Relaxed structures: KNa2Au3SbP

Biaxial strain was applied to KNa2Au3SbP in the (0001) plane. Positive strain is tensile. The atoms and the rest of the lattice relaxed, so that the only stress is the imposed one.

KNa2Au3SbP (R3m), relaxed in r2SCAN:
{"group": "R3m", "cell": {"a": 5.884, "c": 20.008}, "sites": [["Au", "9b", 0.167, 0.334, 0.8259], ["K", "3a", 0, 0, 0.0026], ["Na", "3a", 0, 0, 0.423], ["Na", "3a", 0, 0, 0.5905], ["P", "3a", 0, 0, 0.7412], ["Sb", "3a", 0, 0, 0.2649]]}

KNa2Au3SbP (R3m), relaxed in r2SCAN+rVV10:
{"group": "R3m", "cell": {"a": 5.819, "c": 19.908}, "sites": [["Au", "9b", 0.1669, 0.3338, 0.8262], ["K", "3a", 0, 0, 0.0028], ["Na", "3a", 0, 0, 0.4231], ["Na", "3a", 0, 0, 0.5893], ["P", "3a", 0, 0, 0.7399], ["Sb", "3a", 0, 0, 0.2662]]}

KNa2Au3SbP (R3m), -1.6% biaxial strain in the (0001) plane, relaxed in r2SCAN:
{"group": "R3m", "cell": {"a": 5.79, "c": 20.286}, "sites": [["Au", "9b", 0.0008, 0.5004, 0.5071], ["K", "3a", 0, 0, 0.9962], ["Na", "3a", 0, 0, 0.4107], ["Na", "3a", 0, 0, 0.5778], ["P", "3a", 0, 0, 0.2591], ["Sb", "3a", 0, 0, 0.7347]]}

KNa2Au3SbP (R3m), -1.6% biaxial strain in the (0001) plane, relaxed in PBEsol:
{"group": "R3m", "cell": {"a": 5.721, "c": 20.174}, "sites": [["Au", "9b", 0.167, 0.3341, 0.8266], ["K", "3a", 0, 0, 0.0035], ["Na", "3a", 0, 0, 0.4224], ["Na", "3a", 0, 0, 0.5876], ["P", "3a", 0, 0, 0.7402], ["Sb", "3a", 0, 0, 0.2665]]}

KNa2Au3SbP (R3m), -1.6% biaxial strain in the (0001) plane, relaxed in r2SCAN+rVV10:
{"group": "R3m", "cell": {"a": 5.726, "c": 20.181}, "sites": [["Au", "9b", 0.0005, 0.5003, 0.5069], ["K", "3a", 0, 0, 0.996], ["Na", "3a", 0, 0, 0.4116], ["Na", "3a", 0, 0, 0.5778], ["P", "3a", 0, 0, 0.2605], ["Sb", "3a", 0, 0, 0.7336]]}

KNa2Au3SbP (R3m), -1.6% biaxial strain in the (0001) plane, relaxed in HSE06:
{"group": "R3m", "cell": {"a": 5.836, "c": 20.312}, "sites": [["Au", "9b", 0.1668, 0.3335, 0.8264], ["K", "3a", 0, 0, 0.0027], ["Na", "3a", 0, 0, 0.4211], ["Na", "3a", 0, 0, 0.5914], ["P", "3a", 0, 0, 0.7418], ["Sb", "3a", 0, 0, 0.2639]]}

KNa2Au3SbP (R3m), -0.8% biaxial strain in the (0001) plane, relaxed in r2SCAN:
{"group": "R3m", "cell": {"a": 5.837, "c": 20.143}, "sites": [["Au", "9b", 0.0007, 0.5004, 0.5073], ["K", "3a", 0, 0, 0.9968], ["Na", "3a", 0, 0, 0.4101], ["Na", "3a", 0, 0, 0.5774], ["P", "3a", 0, 0, 0.259], ["Sb", "3a", 0, 0, 0.7349]]}

KNa2Au3SbP (R3m), -0.8% biaxial strain in the (0001) plane, relaxed in PBEsol:
{"group": "R3m", "cell": {"a": 5.768, "c": 20.043}, "sites": [["Au", "9b", 0.1671, 0.3341, 0.8265], ["K", "3a", 0, 0, 0.003], ["Na", "3a", 0, 0, 0.4228], ["Na", "3a", 0, 0, 0.5882], ["P", "3a", 0, 0, 0.7404], ["Sb", "3a", 0, 0, 0.2663]]}

KNa2Au3SbP (R3m), -0.8% biaxial strain in the (0001) plane, relaxed in r2SCAN+rVV10:
{"group": "R3m", "cell": {"a": 5.773, "c": 20.041}, "sites": [["Au", "9b", 0.0005, 0.5002, 0.507], ["K", "3a", 0, 0, 0.9966], ["Na", "3a", 0, 0, 0.4112], ["Na", "3a", 0, 0, 0.5773], ["P", "3a", 0, 0, 0.2603], ["Sb", "3a", 0, 0, 0.7337]]}

KNa2Au3SbP (R3m), -0.8% biaxial strain in the (0001) plane, relaxed in HSE06:
{"group": "R3m", "cell": {"a": 5.884, "c": 20.176}, "sites": [["Au", "9b", 0.1667, 0.3333, 0.8263], ["K", "3a", 0, 0, 0.0022], ["Na", "3a", 0, 0, 0.4214], ["Na", "3a", 0, 0, 0.592], ["P", "3a", 0, 0, 0.742], ["Sb", "3a", 0, 0, 0.2637]]}

KNa2Au3SbP (R3m), +0.8% biaxial strain in the (0001) plane, relaxed in r2SCAN:
{"group": "R3m", "cell": {"a": 5.931, "c": 19.879}, "sites": [["Au", "9b", 0.1669, 0.3339, 0.8258], ["K", "3a", 0, 0, 0.002], ["Na", "3a", 0, 0, 0.4233], ["Na", "3a", 0, 0, 0.591], ["P", "3a", 0, 0, 0.7415], ["Sb", "3a", 0, 0, 0.2647]]}

KNa2Au3SbP (R3m), +0.8% biaxial strain in the (0001) plane, relaxed in PBEsol:
{"group": "R3m", "cell": {"a": 5.861, "c": 19.789}, "sites": [["Au", "9b", 0.0007, 0.5003, 0.5072], ["K", "3a", 0, 0, 0.9981], ["Na", "3a", 0, 0, 0.4107], ["Na", "3a", 0, 0, 0.5764], ["P", "3a", 0, 0, 0.2592], ["Sb", "3a", 0, 0, 0.7342]]}

KNa2Au3SbP (R3m), +0.8% biaxial strain in the (0001) plane, relaxed in r2SCAN+rVV10:
{"group": "R3m", "cell": {"a": 5.866, "c": 19.781}, "sites": [["Au", "9b", 0.0004, 0.5002, 0.5072], ["K", "3a", 0, 0, 0.9977], ["Na", "3a", 0, 0, 0.4103], ["Na", "3a", 0, 0, 0.5765], ["P", "3a", 0, 0, 0.2599], ["Sb", "3a", 0, 0, 0.734]]}

KNa2Au3SbP (R3m), +0.8% biaxial strain in the (0001) plane, relaxed in HSE06:
{"group": "R3m", "cell": {"a": 5.978, "c": 19.922}, "sites": [["Au", "9b", 0.1669, 0.3338, 0.8405], ["K", "3a", 0, 0, 0.9989], ["Na", "3a", 0, 0, 0.4071], ["Na", "3a", 0, 0, 0.578], ["P", "3a", 0, 0, 0.2576], ["Sb", "3a", 0, 0, 0.7368]]}

KNa2Au3SbP (R3m), +1.6% biaxial strain in the (0001) plane, relaxed in r2SCAN:
{"group": "R3m", "cell": {"a": 5.978, "c": 19.757}, "sites": [["Au", "9b", 0.1669, 0.3337, 0.8258], ["K", "3a", 0, 0, 0.0014], ["Na", "3a", 0, 0, 0.4236], ["Na", "3a", 0, 0, 0.5914], ["P", "3a", 0, 0, 0.7417], ["Sb", "3a", 0, 0, 0.2645]]}

KNa2Au3SbP (R3m), +1.6% biaxial strain in the (0001) plane, relaxed in PBEsol:
{"group": "R3m", "cell": {"a": 5.908, "c": 19.67}, "sites": [["Au", "9b", 0.0006, 0.5003, 0.5073], ["K", "3a", 0, 0, 0.9987], ["Na", "3a", 0, 0, 0.4101], ["Na", "3a", 0, 0, 0.576], ["P", "3a", 0, 0, 0.2589], ["Sb", "3a", 0, 0, 0.7345]]}

KNa2Au3SbP (R3m), +1.6% biaxial strain in the (0001) plane, relaxed in r2SCAN+rVV10:
{"group": "R3m", "cell": {"a": 5.912, "c": 19.661}, "sites": [["Au", "9b", 0.0003, 0.5001, 0.5073], ["K", "3a", 0, 0, 0.9983], ["Na", "3a", 0, 0, 0.4099], ["Na", "3a", 0, 0, 0.5761], ["P", "3a", 0, 0, 0.2596], ["Sb", "3a", 0, 0, 0.7342]]}

KNa2Au3SbP (R3m), +1.6% biaxial strain in the (0001) plane, relaxed in HSE06:
{"group": "R3m", "cell": {"a": 6.026, "c": 19.802}, "sites": [["Au", "9b", 0.1671, 0.3342, 0.8406], ["K", "3a", 0, 0, 0.9994], ["Na", "3a", 0, 0, 0.4066], ["Na", "3a", 0, 0, 0.5778], ["P", "3a", 0, 0, 0.2574], ["Sb", "3a", 0, 0, 0.7371]]}

KNa2Au3SbP (R3m), +1.6% biaxial strain in the (0001) plane, other dimensions held, relaxed in r2SCAN:
{"group": "R3m", "cell": {"a": 5.978, "c": 20.008}, "sites": [["Au", "9b", 0.167, 0.3341, 0.8256], ["K", "3a", 0, 0, 0.0021], ["Na", "3a", 0, 0, 0.4232], ["Na", "3a", 0, 0, 0.5917], ["P", "3a", 0, 0, 0.7426], ["Sb", "3a", 0, 0, 0.2635]]}

KNa2Au3SbP (R3m), +1.6% biaxial strain in the (0001) plane, other dimensions held, relaxed in PBEsol:
{"group": "R3m", "cell": {"a": 5.908, "c": 19.914}, "sites": [["Au", "9b", 0.0009, 0.5004, 0.5073], ["K", "3a", 0, 0, 0.9981], ["Na", "3a", 0, 0, 0.4101], ["Na", "3a", 0, 0, 0.5765], ["P", "3a", 0, 0, 0.258], ["Sb", "3a", 0, 0, 0.7354]]}

KNa2Au3SbP (R3m), +1.6% biaxial strain in the (0001) plane, other dimensions held, relaxed in r2SCAN+rVV10:
{"group": "R3m", "cell": {"a": 5.912, "c": 19.908}, "sites": [["Au", "9b", 0.0005, 0.5003, 0.5074], ["K", "3a", 0, 0, 0.9977], ["Na", "3a", 0, 0, 0.4096], ["Na", "3a", 0, 0, 0.5766], ["P", "3a", 0, 0, 0.2588], ["Sb", "3a", 0, 0, 0.7351]]}

KNa2Au3SbP (R3m), +1.6% biaxial strain in the (0001) plane, other dimensions held, relaxed in HSE06:
{"group": "R3m", "cell": {"a": 6.026, "c": 20.048}, "sites": [["Au", "9b", 0.1669, 0.3339, 0.8407], ["K", "3a", 0, 0, 0.9988], ["Na", "3a", 0, 0, 0.4062], ["Na", "3a", 0, 0, 0.5782], ["P", "3a", 0, 0, 0.2566], ["Sb", "3a", 0, 0, 0.738]]}
